Relaxed structures from a DFT study of these cases:
- the reaction CF3COOH → O2CCF3* + H* on bare Cu(111)
- CF3COOH adsorbed on bare Cu(111)

They can include metastable forms and reference structures, such as a clean host or a free molecule. Learned potentials proposed many of the starting structures, and made any amorphous part.

A slab (C2Cu64F3HO2), relaxed in r2SCAN+rVV10 with the first 32 atoms held:
72
Lattice="10.07 0 0 -5.035 8.7209 0 0 0 25" pbc="T T F"
Cu 0 1.454 6
Cu 2.518 1.454 6
Cu 5.035 1.454 6
Cu 7.552 1.454 6
Cu -1.259 3.634 6
Cu 1.259 3.634 6
Cu 3.776 3.634 6
Cu 6.294 3.634 6
Cu -2.518 5.814 6
Cu 0 5.814 6
Cu 2.518 5.814 6
Cu 5.035 5.814 6
Cu -3.776 7.994 6
Cu -1.259 7.994 6
Cu 1.259 7.994 6
Cu 3.776 7.994 6
Cu 1.259 0.727 8.056
Cu 3.776 0.727 8.056
Cu 6.294 0.727 8.056
Cu 8.811 0.727 8.056
Cu 0 2.907 8.056
Cu 2.518 2.907 8.056
Cu 5.035 2.907 8.056
Cu 7.552 2.907 8.056
Cu -1.259 5.087 8.056
Cu 1.259 5.087 8.056
Cu 3.776 5.087 8.056
Cu 6.294 5.087 8.056
Cu -2.518 7.267 8.056
Cu 0 7.267 8.056
Cu 2.518 7.267 8.056
Cu 5.035 7.267 8.056
Cu 2.509 0.018 10.122
Cu 5.029 0.003 10.087
Cu 7.543 0.005 10.101
Cu 10.061 0.004 10.098
Cu 1.263 2.178 10.129
Cu 3.755 2.179 10.122
Cu 6.288 2.188 10.091
Cu 8.802 2.187 10.096
Cu -0.01 4.365 10.096
Cu 2.51 4.366 10.098
Cu 5.029 4.365 10.095
Cu 7.544 4.365 10.098
Cu -1.268 6.542 10.091
Cu 1.25 6.546 10.102
Cu 3.768 6.545 10.101
Cu 6.287 6.543 10.095
Cu -0.033 1.454 12.121
Cu 5.046 1.452 12.113
Cu 7.54 1.461 12.141
Cu -1.272 3.641 12.135
Cu 6.284 3.639 12.135
Cu 1.241 3.662 12.121
Cu 3.776 3.656 12.121
Cu -2.527 5.819 12.135
Cu -0.013 5.821 12.141
Cu 2.506 5.826 12.137
Cu 5.026 5.819 12.139
Cu -3.796 7.983 12.121
Cu -1.252 7.986 12.114
Cu 1.245 8.002 12.145
Cu 3.76 7.997 12.137
Cu 2.517 1.453 12.247
H 4.383 0.382 14.188
O 2.315 1.583 14.37
O 4.163 0.531 15.151
C 3.041 1.186 15.26
C 2.689 1.448 16.742
F 1.511 2.049 16.839
F 3.622 2.231 17.294
F 2.646 0.296 17.417

A slab (C2Cu64F3HO2), relaxed in r2SCAN+rVV10 with the first 32 atoms held:
72
Lattice="10.07 0 0 -5.035 8.7209 0 0 0 25" pbc="T T F"
Cu 0 1.454 6
Cu 2.518 1.454 6
Cu 5.035 1.454 6
Cu 7.552 1.454 6
Cu -1.259 3.634 6
Cu 1.259 3.634 6
Cu 3.776 3.634 6
Cu 6.294 3.634 6
Cu -2.518 5.814 6
Cu 0 5.814 6
Cu 2.518 5.814 6
Cu 5.035 5.814 6
Cu -3.776 7.994 6
Cu -1.259 7.994 6
Cu 1.259 7.994 6
Cu 3.776 7.994 6
Cu 1.259 0.727 8.056
Cu 3.776 0.727 8.056
Cu 6.294 0.727 8.056
Cu 8.811 0.727 8.056
Cu 0 2.907 8.056
Cu 2.518 2.907 8.056
Cu 5.035 2.907 8.056
Cu 7.552 2.907 8.056
Cu -1.259 5.087 8.056
Cu 1.259 5.087 8.056
Cu 3.776 5.087 8.056
Cu 6.294 5.087 8.056
Cu -2.518 7.267 8.056
Cu 0 7.267 8.056
Cu 2.518 7.267 8.056
Cu 5.035 7.267 8.056
Cu 2.508 0.003 10.095
Cu 5.026 0.004 10.1
Cu 7.545 0.003 10.101
Cu 10.063 0.002 10.095
Cu 1.251 2.198 10.128
Cu 3.769 2.183 10.095
Cu 6.285 2.185 10.101
Cu 8.803 2.185 10.099
Cu 0.004 4.358 10.129
Cu 2.496 4.357 10.116
Cu 5.03 4.367 10.088
Cu 7.543 4.367 10.096
Cu -1.269 6.545 10.095
Cu 1.25 6.546 10.094
Cu 3.772 6.546 10.089
Cu 6.284 6.544 10.101
Cu -0.022 1.441 12.121
Cu 2.522 1.444 12.123
Cu 5.027 1.459 12.138
Cu 7.538 1.456 12.137
Cu -1.292 3.638 12.121
Cu 3.786 3.641 12.112
Cu 6.281 3.641 12.139
Cu -2.531 5.821 12.135
Cu -0.016 5.841 12.122
Cu 2.519 5.835 12.113
Cu 5.021 5.817 12.141
Cu -3.787 7.996 12.135
Cu -1.27 8 12.139
Cu 1.249 8.002 12.137
Cu 3.767 7.997 12.14
Cu 1.259 3.645 12.249
H 3.137 4.709 14.185
O 1.052 3.538 14.373
O 2.912 4.574 15.149
C 1.782 3.935 15.262
C 1.428 3.676 16.743
F 0.194 3.205 16.85
F 2.28 2.774 17.248
F 1.528 4.8 17.455

A slab (C2Cu64F3HO2), relaxed in r2SCAN+rVV10 with the first 32 atoms held:
72
Lattice="10.07 0 0 -5.035 8.7209 0 0 0 25" pbc="T T F"
Cu 0 1.454 6
Cu 2.518 1.454 6
Cu 5.035 1.454 6
Cu 7.552 1.454 6
Cu -1.259 3.634 6
Cu 1.259 3.634 6
Cu 3.776 3.634 6
Cu 6.294 3.634 6
Cu -2.518 5.814 6
Cu 0 5.814 6
Cu 2.518 5.814 6
Cu 5.035 5.814 6
Cu -3.776 7.994 6
Cu -1.259 7.994 6
Cu 1.259 7.994 6
Cu 3.776 7.994 6
Cu 1.259 0.727 8.056
Cu 3.776 0.727 8.056
Cu 6.294 0.727 8.056
Cu 8.811 0.727 8.056
Cu 0 2.907 8.056
Cu 2.518 2.907 8.056
Cu 5.035 2.907 8.056
Cu 7.552 2.907 8.056
Cu -1.259 5.087 8.056
Cu 1.259 5.087 8.056
Cu 3.776 5.087 8.056
Cu 6.294 5.087 8.056
Cu -2.518 7.267 8.056
Cu 0 7.267 8.056
Cu 2.518 7.267 8.056
Cu 5.035 7.267 8.056
Cu 2.508 0.007 10.095
Cu 10.063 0.006 10.095
Cu 1.251 2.187 10.101
Cu 3.766 2.185 10.096
Cu 6.286 2.185 10.099
Cu 8.806 2.185 10.095
Cu -0.007 4.361 10.089
Cu 2.509 4.361 10.089
Cu 5.026 4.365 10.101
Cu 7.546 4.365 10.101
Cu -1.268 6.545 10.094
Cu 3.769 6.545 10.095
Cu 6.285 6.546 10.101
Cu 1.251 6.561 10.116
Cu 0.004 8.718 10.128
Cu 2.498 8.718 10.128
Cu -0.007 1.461 12.135
Cu 2.505 1.461 12.135
Cu 5.015 1.479 12.121
Cu 7.553 1.479 12.121
Cu -1.266 3.641 12.14
Cu 1.249 3.644 12.141
Cu 3.763 3.641 12.139
Cu 6.284 3.645 12.137
Cu -2.529 5.818 12.138
Cu -0.018 5.802 12.111
Cu 2.515 5.801 12.115
Cu 5.026 5.818 12.138
Cu -3.786 8.001 12.14
Cu -1.29 7.994 12.122
Cu 3.787 7.994 12.124
Cu 1.25 7.988 12.248
H 1.224 5.836 14.185
O 1.226 8.225 14.375
O 1.187 6.095 15.149
C 1.177 7.394 15.262
C 1.042 7.832 16.738
F 6.361 0.4 16.866
F -0.22 7.626 17.137
F 1.857 7.127 17.524

A slab (C2Cu64F3HO2), relaxed in r2SCAN+rVV10 with the first 32 atoms held:
72
Lattice="10.07 0 0 -5.035 8.7209 0 0 0 25" pbc="T T F"
Cu 0 1.454 6
Cu 2.518 1.454 6
Cu 5.035 1.454 6
Cu 7.552 1.454 6
Cu -1.259 3.634 6
Cu 1.259 3.634 6
Cu 3.776 3.634 6
Cu 6.294 3.634 6
Cu -2.518 5.814 6
Cu 0 5.814 6
Cu 2.518 5.814 6
Cu 5.035 5.814 6
Cu -3.776 7.994 6
Cu -1.259 7.994 6
Cu 1.259 7.994 6
Cu 3.776 7.994 6
Cu 1.259 0.727 8.056
Cu 3.776 0.727 8.056
Cu 6.294 0.727 8.056
Cu 8.811 0.727 8.056
Cu 0 2.907 8.056
Cu 2.518 2.907 8.056
Cu 5.035 2.907 8.056
Cu 7.552 2.907 8.056
Cu -1.259 5.087 8.056
Cu 1.259 5.087 8.056
Cu 3.776 5.087 8.056
Cu 6.294 5.087 8.056
Cu -2.518 7.267 8.056
Cu 0 7.267 8.056
Cu 2.518 7.267 8.056
Cu 5.035 7.267 8.056
Cu 2.51 0.005 10.096
Cu 5.029 0.005 10.098
Cu 7.549 0.005 10.094
Cu 10.064 0.005 10.098
Cu 1.252 2.182 10.091
Cu 3.769 2.186 10.102
Cu 6.288 2.184 10.1
Cu 8.807 2.183 10.095
Cu -0.007 4.379 10.123
Cu 2.513 4.364 10.087
Cu 5.027 4.365 10.101
Cu 7.546 4.364 10.098
Cu -1.253 6.538 10.13
Cu 1.24 6.539 10.123
Cu 3.773 6.548 10.091
Cu 6.287 6.547 10.097
Cu -0.007 1.459 12.134
Cu 2.507 1.461 12.141
Cu 5.026 1.464 12.138
Cu 7.546 1.459 12.14
Cu -1.277 3.623 12.122
Cu 1.268 3.626 12.115
Cu 3.764 3.642 12.145
Cu 6.278 3.636 12.135
Cu -2.548 5.814 12.121
Cu 2.531 5.814 12.114
Cu 5.025 5.821 12.141
Cu -3.786 8.001 12.135
Cu -1.274 8.021 12.121
Cu 1.262 8.018 12.119
Cu 3.77 8 12.134
Cu 0.002 5.813 12.249
H 1.875 4.716 14.196
O -0.153 5.983 14.37
O 1.679 4.905 15.157
C 0.583 5.605 15.261
C 0.298 5.994 16.728
F -0.942 6.446 16.856
F 1.151 6.962 17.091
F 0.469 4.952 17.543

A slab (C2Cu64F3HO2), relaxed in r2SCAN+rVV10 with the first 32 atoms held:
72
Lattice="10.07 0 0 -5.035 8.7209 0 0 0 25" pbc="T T F"
Cu 0 1.454 6
Cu 2.518 1.454 6
Cu 5.035 1.454 6
Cu 7.552 1.454 6
Cu -1.259 3.634 6
Cu 1.259 3.634 6
Cu 3.776 3.634 6
Cu 6.294 3.634 6
Cu -2.518 5.814 6
Cu 0 5.814 6
Cu 2.518 5.814 6
Cu 5.035 5.814 6
Cu -3.776 7.994 6
Cu -1.259 7.994 6
Cu 1.259 7.994 6
Cu 3.776 7.994 6
Cu 1.259 0.727 8.056
Cu 3.776 0.727 8.056
Cu 6.294 0.727 8.056
Cu 8.811 0.727 8.056
Cu 0 2.907 8.056
Cu 2.518 2.907 8.056
Cu 5.035 2.907 8.056
Cu 7.552 2.907 8.056
Cu -1.259 5.087 8.056
Cu 1.259 5.087 8.056
Cu 3.776 5.087 8.056
Cu 6.294 5.087 8.056
Cu -2.518 7.267 8.056
Cu 0 7.267 8.056
Cu 2.518 7.267 8.056
Cu 5.035 7.267 8.056
Cu 2.511 0.003 10.1
Cu 5.023 0.006 10.089
Cu 7.545 0.006 10.095
Cu 10.064 0.005 10.095
Cu 1.252 2.182 10.095
Cu 3.767 2.183 10.096
Cu 6.285 2.184 10.101
Cu 8.804 2.185 10.101
Cu -0.009 4.364 10.094
Cu 2.509 4.379 10.128
Cu 5.027 4.365 10.099
Cu 7.545 4.366 10.101
Cu -1.27 6.548 10.088
Cu 1.264 6.538 10.116
Cu 3.756 6.539 10.128
Cu 6.287 6.547 10.095
Cu -0.009 1.459 12.14
Cu 2.508 1.456 12.134
Cu 5.025 1.456 12.14
Cu 7.542 1.461 12.138
Cu -1.271 3.639 12.138
Cu 1.234 3.624 12.122
Cu 3.778 3.621 12.121
Cu 6.288 3.637 12.138
Cu -2.525 5.821 12.139
Cu -0.031 5.821 12.111
Cu 5.047 5.818 12.121
Cu -3.783 8.001 12.134
Cu -1.265 7.997 12.141
Cu 1.237 8.016 12.115
Cu 3.772 8.02 12.123
Cu 2.497 5.827 12.247
H 0.622 6.889 14.183
O 2.683 5.676 14.372
O 0.825 6.719 15.147
C 1.941 6.052 15.259
C 2.25 5.725 16.737
F 3.46 5.194 16.851
F 1.348 4.846 17.192
F 2.187 6.827 17.487

A slab (C2Cu64F3HO2), relaxed in r2SCAN+rVV10 with the first 32 atoms held:
72
Lattice="10.07 0 0 -5.035 8.7209 0 0 0 25" pbc="T T F"
Cu 0 1.454 6
Cu 2.518 1.454 6
Cu 5.035 1.454 6
Cu 7.552 1.454 6
Cu -1.259 3.634 6
Cu 1.259 3.634 6
Cu 3.776 3.634 6
Cu 6.294 3.634 6
Cu -2.518 5.814 6
Cu 0 5.814 6
Cu 2.518 5.814 6
Cu 5.035 5.814 6
Cu -3.776 7.994 6
Cu -1.259 7.994 6
Cu 1.259 7.994 6
Cu 3.776 7.994 6
Cu 1.259 0.727 8.056
Cu 3.776 0.727 8.056
Cu 6.294 0.727 8.056
Cu 8.811 0.727 8.056
Cu 0 2.907 8.056
Cu 2.518 2.907 8.056
Cu 5.035 2.907 8.056
Cu 7.552 2.907 8.056
Cu -1.259 5.087 8.056
Cu 1.259 5.087 8.056
Cu 3.776 5.087 8.056
Cu 6.294 5.087 8.056
Cu -2.518 7.267 8.056
Cu 0 7.267 8.056
Cu 2.518 7.267 8.056
Cu 5.035 7.267 8.056
Cu 2.508 0.003 10.095
Cu 5.026 0.004 10.1
Cu 7.545 0.005 10.102
Cu 10.062 0.002 10.091
Cu 1.251 2.199 10.123
Cu 3.768 2.184 10.098
Cu 6.287 2.185 10.102
Cu 8.8 2.183 10.086
Cu 0.004 4.358 10.123
Cu 2.496 4.358 10.13
Cu 5.027 4.366 10.096
Cu 7.541 4.368 10.091
Cu -1.27 6.545 10.094
Cu 1.251 6.545 10.098
Cu 3.77 6.545 10.097
Cu 6.285 6.545 10.098
Cu -0.027 1.446 12.115
Cu 2.518 1.442 12.123
Cu 5.031 1.455 12.136
Cu 7.546 1.46 12.145
Cu -1.292 3.632 12.112
Cu 3.788 3.634 12.122
Cu 6.285 3.64 12.141
Cu -2.529 5.819 12.134
Cu -0.021 5.837 12.12
Cu 2.514 5.84 12.122
Cu 5.027 5.82 12.134
Cu -3.788 8 12.133
Cu -1.27 7.998 12.139
Cu 1.249 8.004 12.138
Cu 3.768 8.001 12.142
Cu 1.238 3.633 12.252
H -0.644 2.555 14.188
O 1.395 3.803 14.374
O -0.458 2.754 15.149
C 0.643 3.444 15.26
C 0.917 3.834 16.728
F 2.134 4.344 16.853
F 0.021 4.755 17.108
F 0.804 2.775 17.532

A slab (C2Cu64F3HO2), relaxed in r2SCAN+rVV10 with the first 32 atoms held:
72
Lattice="10.07 0 0 -5.035 8.7209 0 0 0 25" pbc="T T F"
Cu 0 1.454 6
Cu 2.518 1.454 6
Cu 5.035 1.454 6
Cu 7.552 1.454 6
Cu -1.259 3.634 6
Cu 1.259 3.634 6
Cu 3.776 3.634 6
Cu 6.294 3.634 6
Cu -2.518 5.814 6
Cu 0 5.814 6
Cu 2.518 5.814 6
Cu 5.035 5.814 6
Cu -3.776 7.994 6
Cu -1.259 7.994 6
Cu 1.259 7.994 6
Cu 3.776 7.994 6
Cu 1.259 0.727 8.056
Cu 3.776 0.727 8.056
Cu 6.294 0.727 8.056
Cu 8.811 0.727 8.056
Cu 0 2.907 8.056
Cu 2.518 2.907 8.056
Cu 5.035 2.907 8.056
Cu 7.552 2.907 8.056
Cu -1.259 5.087 8.056
Cu 1.259 5.087 8.056
Cu 3.776 5.087 8.056
Cu 6.294 5.087 8.056
Cu -2.518 7.267 8.056
Cu 0 7.267 8.056
Cu 2.518 7.267 8.056
Cu 5.035 7.267 8.056
Cu 2.513 0.004 10.092
Cu 5.041 0.014 10.139
Cu 7.534 0.007 10.137
Cu 10.063 0.006 10.093
Cu 1.252 2.189 10.089
Cu 3.769 2.182 10.079
Cu 6.304 2.173 10.117
Cu 8.793 2.175 10.121
Cu -0.004 4.366 10.083
Cu 2.528 4.353 10.112
Cu 5.028 4.364 10.082
Cu 7.529 4.354 10.116
Cu -1.262 6.544 10.092
Cu 3.765 6.542 10.089
Cu 6.289 6.543 10.095
Cu 1.25 6.565 10.119
Cu 0.024 1.458 12.119
Cu 2.493 1.452 12.119
Cu 4.99 1.484 12.149
Cu 1.252 3.639 12.123
Cu -1.256 3.66 12.116
Cu -2.529 5.819 12.131
Cu -0.021 5.801 12.118
Cu 2.522 5.8 12.115
Cu 5.031 5.832 12.122
Cu -3.779 7.995 12.137
Cu -1.295 7.993 12.117
Cu 3.806 7.974 12.1
Cu 7.585 1.467 12.207
Cu 3.763 3.642 12.184
Cu 6.273 3.659 12.17
Cu 1.236 7.977 12.221
H 5.011 2.922 13.113
O 7.569 1.313 14.189
O 1.273 8.163 14.197
C 6.939 0.382 14.737
C 6.908 0.369 16.283
F 5.644 0.515 16.708
F 2.335 7.92 16.741
F 7.643 1.345 16.806
